Relaxed surfaces of Sn3Ni12Te2 (I4mm)

Miller indices refer to the conventional cell with roughly a = 3.7 Å, c = 34.0 Å. A slab's termination, or an adsorbate's site, needn't be the most stable one. Unless it was free, the lattice is the bulk crystal's, which may come from another functional.

A (001) slab (12 Ni, 3 Sn and 2 Te atoms), relaxed in r2SCAN with the first 6 atoms held:
17
Lattice="3.7269 0 0 0 3.7269 0 0 0 28.7706" pbc="T T F"
Ni 1.863 0 12.388
Ni 0 1.863 12.388
Ni 0 0 14.206
Sn 1.863 1.863 14.227
Ni 1.863 0 16.045
Ni 0 1.863 16.045
Te 0 0 7.122
Ni 1.863 0 8.759
Ni 0 1.863 8.759
Ni 0 0 10.592
Sn 1.863 1.863 10.566
Ni 0 0 17.85
Sn 1.863 1.863 17.867
Ni 1.863 0 19.669
Ni 0 1.863 19.669
Ni 1.863 1.863 21.285
Te 0 0 21.566

A (118) slab (60 Ni, 15 Sn and 10 Te atoms), relaxed in r2SCAN with the first 28 atoms held:
85
Lattice="5.2706 0 0 2.6353 19.9907 0 0 0 24.6648" pbc="T T F"
Sn 2.635 5.772 10.374
Ni 5.271 5.796 10.39
Ni 1.318 3.539 10.54
Ni 3.953 3.539 10.54
Te 2.635 1.472 10.807
Te 5.271 17.771 11.618
Ni 2.635 17.953 11.731
Ni 3.953 15.614 11.83
Ni 6.588 15.614 11.83
Ni 2.635 13.33 11.964
Sn 5.271 13.386 11.998
Ni 3.953 11.122 12.144
Ni 6.588 11.122 12.144
Sn 2.635 8.883 12.305
Ni 5.271 8.865 12.294
Ni 1.318 6.626 12.455
Ni 3.953 6.626 12.455
Ni 2.635 4.407 12.629
Sn 5.271 4.382 12.614
Ni 1.318 2.15 12.779
Ni 3.953 2.15 12.779
Te 5.271 0.082 13.047
Te 2.635 16.382 13.857
Ni 5.271 16.563 13.97
Ni 3.953 14.224 14.069
Ni 6.588 14.224 14.069
Ni 5.271 11.941 14.203
Sn 2.635 11.996 14.237
Te 2.635 0.278 6.871
Ni 5.271 0.639 7.44
Sn 5.271 16.042 7.368
Ni 3.918 18.246 7.436
Ni 6.623 18.246 7.435
Sn 2.635 11.632 7.618
Ni 2.635 16.097 7.638
Ni 3.986 13.838 7.811
Ni 6.556 13.838 7.811
Sn 5.271 7.267 7.883
Ni 5.271 11.69 7.965
Ni 1.358 9.44 8.118
Ni 3.913 9.44 8.118
Ni 1.336 5.136 8.329
Ni 3.934 5.136 8.329
Ni 2.635 7.309 8.267
Te 5.271 3.037 8.403
Te 2.635 19.143 9.408
Ni 5.271 19.405 9.366
Ni 3.979 16.976 9.601
Ni 6.563 16.977 9.601
Ni 5.271 14.719 9.749
Sn 2.635 14.751 9.803
Ni 3.925 12.474 9.915
Ni 6.617 12.474 9.915
Ni 2.635 10.275 10.079
Sn 5.271 10.258 10.111
Ni 1.287 7.996 10.223
Ni 3.984 7.996 10.223
Ni 1.293 9.756 14.376
Ni 3.977 9.756 14.376
Ni 2.635 7.468 14.528
Sn 5.271 7.498 14.498
Ni 1.344 5.267 14.689
Ni 3.926 5.267 14.689
Sn 2.635 3.001 14.817
Ni 5.271 3.009 14.857
Ni 1.296 0.773 15.023
Ni 3.975 0.773 15.023
Te 5.271 18.68 15.302
Te 5.271 14.835 16.214
Ni 2.635 15.225 16.215
Ni 2.635 10.494 16.338
Ni 3.906 12.745 16.256
Ni 6.635 12.745 16.256
Ni 1.357 8.353 16.482
Ni 3.914 8.353 16.482
Ni 5.271 6.062 16.637
Sn 5.271 10.576 16.666
Ni 1.29 3.908 16.798
Ni 3.981 3.908 16.798
Ni 2.635 1.62 16.981
Sn 2.635 6.14 16.98
Ni 3.908 19.43 17.144
Ni 6.634 19.43 17.143
Sn 5.271 1.718 17.28
Te 2.636 17.381 17.662

A (101) slab (36 Ni, 9 Sn and 6 Te atoms), relaxed in r2SCAN with the first 17 atoms held:
51
Lattice="3.7269 0 0 -1.8634 17.0875 0 0 0 24.9223" pbc="T T F"
Ni 0 10.847 10.845
Sn 1.863 12.646 11.042
Ni 0 14.457 11.241
Sn 1.863 16.285 11.441
Ni 1.863 1.005 11.64
Sn 0 2.84 11.841
Ni 1.863 4.634 12.038
Ni 0 6.557 12.249
Te 0 9.037 12.521
Ni 1.863 10.644 12.697
Ni 0 12.471 12.897
Ni 1.863 14.254 13.093
Ni 0 16.061 13.291
Ni 0 0.802 13.492
Ni 1.863 2.572 13.686
Ni 0 4.43 13.89
Te 1.863 6.142 14.078
Sn 1.863 13.205 7.236
Ni 0 11.544 7.327
Sn 1.863 16.726 7.653
Ni 0 14.902 7.754
Ni 1.863 1.409 8.14
Sn 0 3.262 8.05
Ni 1.864 4.951 8.505
Ni 0 6.883 8.746
Te 0 9.441 8.652
Ni 1.863 11.077 8.949
Ni 0 12.935 9.258
Ni 1.863 14.696 9.418
Ni 0 16.499 9.607
Ni 0 1.215 9.801
Ni 1.863 2.983 10.011
Ni 0 4.811 10.204
Te 1.863 6.598 10.378
Ni 0 10.342 14.608
Sn 1.863 12.201 14.725
Ni 0 14.039 14.918
Sn 1.863 15.868 15.123
Ni 1.863 0.589 15.322
Sn 0 2.42 15.472
Ni 1.863 4.256 15.724
Ni 0 6.117 16.247
Ni 1.863 10.256 16.358
Te 0 8.695 16.549
Ni 0 12.091 16.461
Ni 1.863 13.86 16.646
Ni 0 15.66 16.851
Ni 0 0.419 17.051
Ni 1.863 2.15 17.23
Ni 0 3.832 17.506
Te 1.863 5.36 18.012

A (116) slab (60 Ni, 15 Sn and 10 Te atoms), relaxed in r2SCAN with the first 32 atoms held:
85
Lattice="5.2706 0 0 0 18.7353 0 0 0 25.9996" pbc="T T F"
Ni 1.318 14.277 10.846
Ni 3.953 14.277 10.846
Sn 0 12.073 11.273
Ni 2.635 12.054 11.265
Ni 1.318 9.85 11.692
Ni 3.953 9.85 11.692
Te 0 0.968 11.918
Ni 2.635 1.162 12.008
Sn 2.635 7.641 12.118
Ni 0 7.667 12.13
Ni 1.318 17.587 12.386
Ni 3.953 17.587 12.386
Ni 1.318 5.445 12.549
Ni 3.953 5.445 12.549
Ni 2.635 15.336 12.792
Sn 0 15.394 12.819
Te 2.635 3.424 13.061
Ni 1.318 13.165 13.235
Ni 3.953 13.165 13.235
Ni 0 10.942 13.654
Sn 2.635 10.961 13.663
Ni 1.318 8.738 14.081
Ni 3.953 8.738 14.081
Te 2.635 18.591 14.308
Ni 0 0.05 14.398
Sn 0 6.529 14.507
Ni 2.635 6.555 14.519
Ni 1.318 16.475 14.776
Ni 3.953 16.475 14.776
Ni 1.318 4.333 14.938
Ni 3.953 4.333 14.938
Ni 0 14.224 15.181
Te 0 2.889 6.885
Sn 2.635 9.924 7.282
Ni 2.635 3.292 7.394
Ni 0 9.959 7.51
Ni 1.357 0.963 7.705
Ni 3.914 0.963 7.705
Ni 1.265 7.842 7.798
Ni 4.005 7.842 7.798
Sn 0 17.515 7.896
Te 2.635 5.788 8.001
Ni 2.635 17.588 8.163
Ni 1.271 15.383 8.6
Ni 4 15.383 8.6
Sn 2.635 13.208 8.72
Ni 0 13.222 8.968
Ni 1.356 11.022 9.305
Ni 3.915 11.022 9.305
Ni 0 2.356 9.475
Te 2.635 2.093 9.559
Sn 0 8.784 9.777
Ni 2.635 8.821 9.777
Ni 1.294 18.696 10.008
Ni 3.976 18.696 10.008
Ni 1.359 6.579 10.065
Ni 3.911 6.579 10.065
Ni 0 16.479 10.424
Sn 2.635 16.507 10.473
Te 0 4.604 10.608
Sn 2.635 14.279 15.146
Te 0 2.294 15.436
Ni 1.293 12.095 15.604
Ni 3.978 12.095 15.604
Sn 0 9.874 15.984
Ni 2.635 9.857 16.031
Ni 1.359 7.671 16.409
Ni 3.911 7.671 16.409
Te 0 17.368 16.816
Ni 2.635 17.688 16.792
Ni 0 5.384 16.906
Sn 2.635 5.345 17.009
Ni 1.381 15.302 17.083
Ni 3.89 15.302 17.083
Ni 1.306 3.159 17.257
Ni 3.964 3.159 17.257
Ni 2.635 13.105 17.444
Sn 0 13.24 17.782
Ni 1.339 11.022 17.855
Ni 3.932 11.022 17.855
Te 2.635 1.235 18.005
Ni 0 8.853 18.271
Ni 1.21 6.778 18.571
Ni 4.06 6.778 18.571
Sn 2.635 8.932 18.603

A (118) slab (60 Ni, 15 Sn and 10 Te atoms), relaxed in r2SCAN with the first 34 atoms held:
85
Lattice="5.2706 0 0 2.6353 19.9907 0 0 0 25.3173" pbc="T T F"
Te 2.635 16.382 10.623
Ni 5.271 16.563 10.736
Ni 3.953 14.224 10.835
Ni 6.588 14.224 10.835
Ni 5.271 11.941 10.968
Sn 2.635 11.996 11.003
Ni 1.318 9.733 11.149
Ni 3.953 9.733 11.149
Ni 2.635 7.476 11.299
Sn 5.271 7.493 11.31
Ni 1.318 5.236 11.46
Ni 3.953 5.236 11.46
Sn 2.635 2.993 11.618
Ni 5.271 3.017 11.633
Ni 1.318 0.76 11.784
Ni 3.953 0.76 11.784
Te 5.271 18.683 12.051
Te 5.271 14.992 12.862
Ni 2.635 15.174 12.975
Ni 3.953 12.835 13.074
Ni 6.588 12.835 13.074
Ni 2.635 10.551 13.208
Sn 5.271 10.606 13.242
Ni 1.318 8.343 13.388
Ni 3.953 8.343 13.388
Sn 2.635 6.104 13.549
Ni 5.271 6.086 13.538
Ni 1.318 3.847 13.699
Ni 3.953 3.847 13.699
Ni 2.635 1.627 13.873
Sn 5.271 1.603 13.857
Ni 3.953 19.361 14.023
Ni 6.588 19.361 14.023
Te 2.635 17.294 14.29
Sn 2.635 5.97 7.057
Te 2.635 1.831 7.344
Ni 5.271 5.985 7.321
Ni 1.268 3.863 7.353
Ni 4.002 3.863 7.353
Te 5.271 17.52 8.116
Sn 5.271 13.304 8.6
Ni 3.926 15.501 8.669
Ni 6.616 15.501 8.668
Ni 2.636 17.854 8.651
Ni 2.636 13.35 8.849
Sn 2.635 8.937 8.906
Ni 4.002 11.098 9.026
Ni 6.539 11.098 9.026
Ni 1.359 6.699 9.238
Ni 3.912 6.7 9.238
Ni 5.271 8.916 9.154
Sn 5.271 4.435 9.436
Ni 2.635 4.472 9.439
Ni 1.343 2.214 9.474
Ni 3.928 2.214 9.474
Te 5.271 0.147 9.733
Te 2.635 13.608 15.178
Ni 4.006 11.475 15.304
Ni 6.535 11.475 15.304
Ni 5.271 9.147 15.447
Sn 2.635 9.246 15.419
Ni 5.271 13.841 15.413
Ni 1.295 6.993 15.613
Ni 3.975 6.993 15.613
Sn 5.271 4.739 15.72
Ni 2.635 4.711 15.764
Ni 1.357 2.501 15.889
Ni 3.913 2.501 15.889
Ni 5.271 0.186 16.094
Sn 2.635 0.133 16.186
Ni 3.928 17.944 16.215
Ni 6.613 17.944 16.215
Te 5.271 15.98 16.816
Ni 2.635 11.84 17.289
Ni 1.326 9.84 17.485
Ni 3.944 9.84 17.485
Te 5.271 12.002 17.53
Ni 2.635 7.704 17.558
Ni 1.351 5.587 17.723
Ni 3.919 5.588 17.723
Ni 1.208 1.323 17.927
Ni 4.062 1.323 17.927
Ni 5.271 3.421 17.872
Sn 5.271 7.726 17.958
Sn 2.635 3.436 18.226

A (100) slab (72 Ni, 18 Sn and 12 Te atoms), relaxed in r2SCAN with the first 34 atoms held:
102
Lattice="3.7269 0 0 0 33.9712 0 0 0 23.5972" pbc="T T F"
Sn 0 0.011 10.867
Ni 1.863 1.829 10.867
Sn 0 3.674 10.867
Ni 1.863 5.479 10.867
Ni 0 7.414 10.867
Te 0 9.909 10.867
Ni 1.863 11.525 10.867
Ni 0 13.363 10.867
Ni 1.863 15.157 10.867
Ni 0 16.975 10.867
Ni 1.863 18.814 10.867
Ni 0 20.595 10.867
Ni 1.863 22.465 10.867
Te 0 24.186 10.867
Ni 1.863 28.511 10.867
Sn 0 30.32 10.867
Ni 1.863 32.143 10.867
Ni 0 1.829 12.73
Ni 1.863 3.61 12.73
Ni 0 5.479 12.73
Te 1.863 7.201 12.73
Ni 0 11.525 12.73
Sn 1.863 13.335 12.73
Ni 0 15.157 12.73
Sn 1.863 16.996 12.73
Ni 0 18.814 12.73
Sn 1.863 20.66 12.73
Ni 0 22.465 12.73
Ni 1.863 24.4 12.73
Te 1.863 26.895 12.73
Ni 0 28.511 12.73
Ni 1.863 30.349 12.73
Ni 0 32.143 12.73
Ni 1.863 33.961 12.73
Te 0 9.964 6.818
Te 0 23.803 6.855
Sn 0 30.465 7.018
Sn 0 0.038 7.055
Sn 0 3.687 7.067
Ni 1.863 11.5 7.216
Ni 1.863 22.226 7.185
Ni 1.863 5.417 7.331
Ni 0 13.36 7.285
Ni 1.863 15.149 7.293
Ni 0 16.962 7.284
Ni 1.863 18.82 7.287
Ni 0 20.55 7.294
Ni 1.863 28.824 7.289
Ni 1.863 1.851 7.352
Ni 0 7.462 7.368
Ni 1.863 32.206 7.353
Ni 1.863 24.327 8.719
Ni 0 11.429 8.93
Te 1.863 26.895 8.852
Ni 0 28.545 8.95
Ni 1.863 0.023 9.021
Ni 0 1.838 9.019
Ni 1.863 3.625 9.037
Ni 0 5.483 9.022
Te 1.863 7.275 8.994
Sn 1.863 13.294 9.02
Ni 0 15.139 9.024
Sn 1.863 16.981 9.025
Ni 0 18.799 9.024
Ni 0 22.479 9.024
Ni 0 32.182 9.029
Sn 1.863 20.634 9.078
Ni 1.863 30.418 9.061
Sn 0 3.649 14.519
Ni 0 13.432 14.536
Ni 1.863 1.814 14.573
Ni 1.863 5.494 14.573
Ni 1.863 11.559 14.648
Ni 1.863 15.196 14.568
Ni 0 17.008 14.576
Ni 1.863 18.823 14.578
Ni 0 20.611 14.56
Ni 1.863 22.468 14.575
Te 0 24.26 14.604
Sn 0 30.279 14.577
Ni 1.863 32.125 14.573
Sn 0 33.967 14.573
Te 0 9.91 14.745
Ni 1.863 28.415 14.667
Ni 0 7.342 14.879
Ni 0 15.22 16.245
Ni 0 18.837 16.245
Ni 1.863 24.448 16.229
Ni 0 1.834 16.311
Ni 1.863 3.564 16.303
Ni 0 11.838 16.308
Ni 0 22.402 16.266
Ni 1.863 30.346 16.312
Ni 0 32.135 16.304
Ni 1.863 33.947 16.313
Ni 0 5.241 16.413
Ni 0 28.486 16.381
Sn 1.863 17.023 16.543
Sn 1.863 20.673 16.53
Sn 1.863 13.48 16.579
Te 1.863 6.818 16.743
Te 1.863 26.949 16.78

A (114) slab (60 Ni, 15 Sn and 10 Te atoms), relaxed in r2SCAN with the first 32 atoms held:
85
Lattice="5.2706 0 0 2.6353 17.7845 0 0 0 26.5186" pbc="T T F"
Ni 1.318 1.719 11.104
Ni 3.953 1.719 11.104
Te 5.271 6.34 11.159
Ni 3.953 11.743 11.456
Ni 6.588 11.743 11.456
Ni 2.635 17.327 11.809
Sn 5.271 17.389 11.828
Sn 2.635 9.612 12.174
Ni 5.271 9.639 12.182
Ni 3.953 15.236 12.539
Ni 6.588 15.236 12.539
Te 5.271 2.972 12.873
Ni 2.635 3.176 12.936
Ni 1.318 7.493 12.896
Ni 3.953 7.493 12.896
Sn 2.635 13.109 13.259
Ni 5.271 13.089 13.253
Ni 1.318 0.938 13.621
Ni 3.953 0.938 13.621
Te 2.635 5.559 13.676
Ni 3.953 10.962 13.972
Ni 6.588 10.962 13.972
Ni 5.271 16.546 14.325
Sn 2.635 16.608 14.345
Sn 5.271 8.831 14.691
Ni 2.635 8.858 14.699
Ni 3.953 14.455 15.056
Ni 6.588 14.455 15.056
Te 2.635 2.191 15.39
Ni 1.318 6.712 15.413
Ni 3.953 6.712 15.413
Ni 5.271 2.395 15.453
Sn 2.635 11.166 7.077
Ni 5.271 11.254 7.313
Te 5.271 4.244 7.609
Ni 4.075 16.641 7.819
Ni 6.466 16.641 7.819
Ni 4.013 9.191 7.88
Ni 6.528 9.191 7.88
Ni 2.635 4.699 8.069
Sn 2.635 14.566 8.092
Ni 5.271 14.574 8.336
Te 2.635 7.206 8.378
Ni 1.391 2.48 8.665
Ni 3.88 2.48 8.665
Ni 3.915 12.508 8.96
Ni 6.626 12.508 8.96
Sn 5.271 0.428 9.222
Ni 2.635 0.371 9.318
Ni 2.635 10.417 9.709
Sn 5.271 10.376 9.722
Ni 3.919 15.992 10.084
Ni 6.622 15.992 10.084
Ni 5.271 3.998 10.263
Ni 1.35 8.234 10.314
Ni 3.92 8.234 10.314
Te 2.635 3.796 10.394
Ni 2.635 13.872 10.73
Sn 5.271 13.869 10.763
Ni 2.635 12.32 15.79
Sn 5.271 12.338 15.756
Ni 1.3 0.199 16.146
Ni 3.971 0.199 16.146
Te 5.271 4.76 16.182
Ni 3.917 10.197 16.432
Ni 6.625 10.197 16.432
Ni 2.635 15.804 16.802
Sn 5.271 15.84 16.774
Ni 5.271 8.007 17.214
Sn 2.635 7.975 17.319
Ni 3.922 13.711 17.57
Ni 6.619 13.711 17.57
Ni 1.299 5.861 17.878
Ni 3.971 5.861 17.878
Te 5.271 1.379 18.041
Ni 2.635 1.667 17.984
Ni 5.271 11.612 18.166
Sn 2.635 11.652 18.426
Ni 4.031 17.163 18.551
Ni 6.511 17.163 18.551
Ni 4.074 9.559 18.702
Ni 6.467 9.559 18.702
Te 2.635 4.072 18.891
Ni 5.271 15.063 19.183
Sn 2.635 15.171 19.383

A (102) slab (72 Ni, 18 Sn and 12 Te atoms), relaxed in r2SCAN with the first 47 atoms held:
102
Lattice="3.7269 0 0 0 34.7793 0 0 0 27.9143" pbc="T T F"
Ni 1.863 13.208 11.559
Ni 1.863 30.597 11.559
Te 1.863 5.037 11.674
Ni 1.863 22.635 11.719
Ni 0 14.984 11.948
Sn 0 32.393 11.953
Ni 1.863 16.78 12.342
Te 1.863 25.072 12.254
Ni 1.863 34.169 12.342
Ni 0 9.261 12.6
Ni 0 26.65 12.6
Sn 0 1.193 12.738
Ni 0 18.519 12.724
Sn 1.863 11.028 12.988
Ni 1.863 28.446 12.994
Ni 1.863 2.956 13.125
Ni 1.863 20.345 13.125
Ni 0 12.808 13.379
Ni 0 30.198 13.379
Ni 0 4.846 13.54
Te 0 22.027 13.494
Sn 1.863 14.604 13.773
Ni 1.863 31.974 13.768
Te 0 7.283 14.074
Ni 0 16.38 14.163
Ni 0 33.77 14.163
Ni 1.863 8.861 14.421
Ni 1.863 26.251 14.421
Ni 1.863 0.73 14.544
Sn 1.863 18.183 14.558
Ni 0 10.657 14.815
Sn 0 28.018 14.808
Ni 0 2.556 14.945
Ni 0 19.946 14.945
Ni 1.863 12.409 15.199
Ni 1.863 29.799 15.199
Te 1.863 4.238 15.314
Ni 1.863 21.836 15.36
Ni 0 14.185 15.589
Sn 0 31.595 15.593
Te 1.863 24.273 15.894
Ni 1.863 15.981 15.983
Ni 1.863 33.371 15.983
Ni 0 8.462 16.241
Ni 0 25.851 16.241
Sn 0 0.394 16.378
Ni 0 17.72 16.364
Ni 1.863 28.294 7.296
Sn 0 29.919 7.376
Ni 1.863 31.459 8.134
Sn 0 33.263 8.221
Te 1.863 26.089 8.405
Ni 1.863 0.165 8.899
Ni 0 27.661 8.867
Sn 0 2.002 8.993
Ni 0 10.303 9.172
Sn 1.863 11.963 9.242
Ni 1.863 29.36 9.423
Ni 1.863 3.627 9.621
Ni 0 31.041 9.771
Ni 0 13.597 9.934
Sn 1.863 15.427 10.048
Ni 0 5.532 10.093
Ni 1.863 32.81 10.159
Te 0 8.081 10.279
Ni 0 34.575 10.538
Ni 1.863 9.679 10.743
Ni 0 17.141 10.714
Ni 1.863 27.061 10.714
Sn 1.863 19.017 10.832
Ni 1.863 1.522 10.93
Ni 0 11.491 11.237
Sn 0 28.807 11.18
Ni 0 3.305 11.301
Ni 0 20.673 11.421
Ni 1.863 27.697 16.524
Sn 1.863 10.236 16.604
Ni 1.863 19.594 16.73
Ni 1.863 2.195 16.761
Ni 0 29.439 16.905
Ni 0 12.016 17.002
Ni 1.863 31.206 17.291
Ni 0 4.043 17.433
Sn 1.863 13.789 17.388
Te 0 21.163 17.384
Ni 0 32.995 17.69
Ni 0 15.546 17.752
Te 0 6.581 17.992
Ni 1.863 8.14 18.004
Sn 1.863 17.328 18.112
Ni 1.863 34.723 18.067
Ni 0 9.923 18.327
Ni 0 1.655 18.502
Ni 0 18.945 18.569
Ni 1.863 11.647 18.715
Te 1.863 3.13 19.127
Ni 0 13.413 19.102
Ni 1.863 20.244 19.302
Ni 1.863 15.173 19.511
Ni 0 16.692 19.886
Ni 1.863 18.023 20.502
Te 0 19.597 21.061

A (103) slab (36 Ni, 9 Sn and 6 Te atoms), relaxed in r2SCAN with the first 21 atoms held:
51
Lattice="3.7269 0 0 -1.8634 17.8819 0 0 0 27.0884" pbc="T T F"
Sn 1.863 9.754 11.246
Ni 0 17.233 11.746
Ni 0 11.485 11.816
Te 0 5.917 11.945
Ni 0 1.127 12.33
Sn 1.863 13.231 12.39
Ni 1.863 7.452 12.45
Te 1.863 2.762 12.868
Ni 0 9.198 13.025
Ni 0 14.958 12.959
Sn 1.863 16.712 13.536
Ni 1.863 10.902 13.586
Ni 1.863 0.544 14.1
Ni 0 6.87 14.22
Ni 0 12.629 14.154
Ni 0 2.382 14.705
Ni 1.863 14.376 14.729
Sn 1.863 8.588 14.786
Ni 0 16.067 15.286
Ni 0 10.32 15.356
Te 0 4.752 15.485
Ni 0 9.632 7.333
Sn 1.863 11.243 7.577
Te 0 7.327 8.217
Ni 0 12.696 8.492
Ni 1.863 8.845 8.832
Sn 1.863 14.477 8.764
Ni 0 10.475 9.558
Ni 0 16.079 9.605
Sn 0 0.025 9.904
Ni 1.863 12.114 10.079
Ni 0 8.053 10.612
Ni 0 13.83 10.647
Ni 1.863 1.588 10.674
Ni 1.863 15.547 11.203
Ni 0 3.45 11.363
Ni 0 0.013 15.842
Ni 1.863 6.287 15.863
Sn 1.863 12.05 15.9
Ni 0 8.092 16.447
Ni 0 13.762 16.441
Te 1.863 1.503 16.65
Ni 1.863 9.791 17.018
Sn 1.863 15.499 16.987
Ni 0 11.509 17.575
Ni 0 17.065 17.597
Ni 1.863 13.204 18.156
Ni 0 0.352 18.498
Ni 0 14.669 18.683
Ni 1.863 15.898 19.444
Te 0 17.406 20.161

A (112) slab (48 Ni, 12 Sn and 8 Te atoms), relaxed in r2SCAN with the first 26 atoms held:
68
Lattice="5.2706 0 0 0 17.1888 0 0 0 24.2381" pbc="T T F"
Te 0 8.984 10.242
Ni 1.318 0.797 10.305
Ni 3.953 0.797 10.305
Ni 0 12.397 10.771
Sn 2.635 12.369 10.767
Ni 1.318 4.404 10.864
Ni 3.953 4.404 10.864
Ni 0 15.967 11.325
Sn 2.635 15.987 11.328
Ni 1.318 10.379 11.791
Ni 3.953 10.379 11.791
Ni 0 2.355 11.88
Sn 2.635 2.419 11.89
Ni 1.318 13.968 12.348
Ni 3.953 13.968 12.348
Te 0 5.904 12.43
Ni 2.635 6.115 12.463
Te 2.635 8.58 12.846
Ni 1.318 0.393 12.909
Ni 3.953 0.393 12.909
Sn 0 11.965 13.371
Ni 2.635 11.993 13.375
Ni 1.318 4 13.469
Ni 3.953 4 13.469
Sn 0 15.583 13.932
Ni 2.635 15.563 13.929
Te 0 6.51 7.088
Te 2.635 9.638 7.386
Ni 1.436 14.651 7.44
Ni 3.834 14.651 7.44
Ni 2.635 7.098 7.522
Ni 1.451 1.192 7.967
Ni 3.82 1.192 7.967
Sn 0 12.649 8.046
Ni 1.392 4.862 8.339
Ni 3.878 4.862 8.339
Ni 2.635 12.709 8.256
Sn 0 16.4 8.601
Ni 2.635 16.347 8.744
Sn 0 2.895 9.176
Ni 1.323 10.761 9.158
Ni 3.948 10.761 9.158
Ni 2.635 2.864 9.29
Ni 0 6.531 9.745
Ni 1.282 14.359 9.798
Ni 3.989 14.359 9.798
Te 2.635 6.385 9.89
Sn 0 1.985 14.417
Ni 1.313 9.943 14.421
Ni 3.958 9.943 14.421
Ni 2.635 1.939 14.454
Ni 1.331 13.591 14.948
Ni 3.94 13.591 14.948
Ni 0 5.555 15.136
Te 2.635 5.401 15.196
Ni 1.345 17.187 15.517
Ni 3.925 17.187 15.517
Te 0 8.084 15.677
Ni 0 11.625 15.891
Ni 1.254 3.498 16.007
Ni 4.017 3.498 16.007
Sn 2.635 11.732 16.066
Ni 0 15.199 16.401
Sn 2.635 15.204 16.577
Ni 1.333 9.758 16.834
Ni 3.938 9.758 16.834
Ni 0 1.542 16.926
Sn 2.635 1.649 17.131
